Relaxed surfaces of ZrNbGe (P4/nmm)

Miller indices refer to the conventional cell with roughly a = 3.9 Å, c = 7.5 Å. A slab's termination, or an adsorbate's site, needn't be the most stable one. Unless it was free, the lattice is the bulk crystal's, which may come from another functional.

A (001) slab (2 Ge, 2 Nb and 2 Zr atoms), relaxed in RPBE:
6
Lattice="3.8849 0 0 0 3.8849 0 0 0 20.5235" pbc="T T F"
Zr 0.971 0.971 7.68
Ge 2.914 2.914 8.216
Nb 2.914 0.971 10.262
Nb 0.971 2.914 10.262
Ge 0.971 0.971 12.307
Zr 2.914 2.914 12.843

A (001) slab with C added as an adsorbate (1 C, 4 Ge, 4 Nb and 4 Zr atoms), relaxed in RPBE with the first 8 atoms held:
13
Lattice="3.8849 3.8849 0 -3.8849 3.8849 0 0 0 20.5235" pbc="T T F"
Zr 0.971 0.971 6.43
Zr 0.971 4.856 6.43
Ge -0.971 2.914 6.966
Ge 2.914 2.914 6.966
Nb -0.971 0.971 9.012
Nb -2.914 2.914 9.012
Nb 0.971 2.914 9.012
Nb -0.971 4.856 9.012
Ge -2.762 4.856 10.935
Ge 0.923 4.856 11.053
Zr -0.854 2.669 11.799
Zr 3.031 3.159 11.799
C 0.106 0.971 12.687

A (001) slab with C added as an adsorbate (1 C, 4 Ge, 4 Nb and 4 Zr atoms), relaxed in RPBE with the first 8 atoms held:
13
Lattice="3.8849 3.8849 0 -3.8849 3.8849 0 0 0 20.5235" pbc="T T F"
Zr 0.971 0.971 6.43
Zr 0.971 4.856 6.43
Ge -0.971 2.914 6.966
Ge 2.914 2.914 6.966
Nb -0.971 0.971 9.012
Nb -2.914 2.914 9.012
Nb 0.971 2.914 9.012
Nb -0.971 4.856 9.012
Ge 1.061 1.061 10.895
Ge 0.928 4.813 11.075
Zr -1.071 2.814 11.804
Zr 3.107 3.107 11.832
C 0.583 0.583 12.722
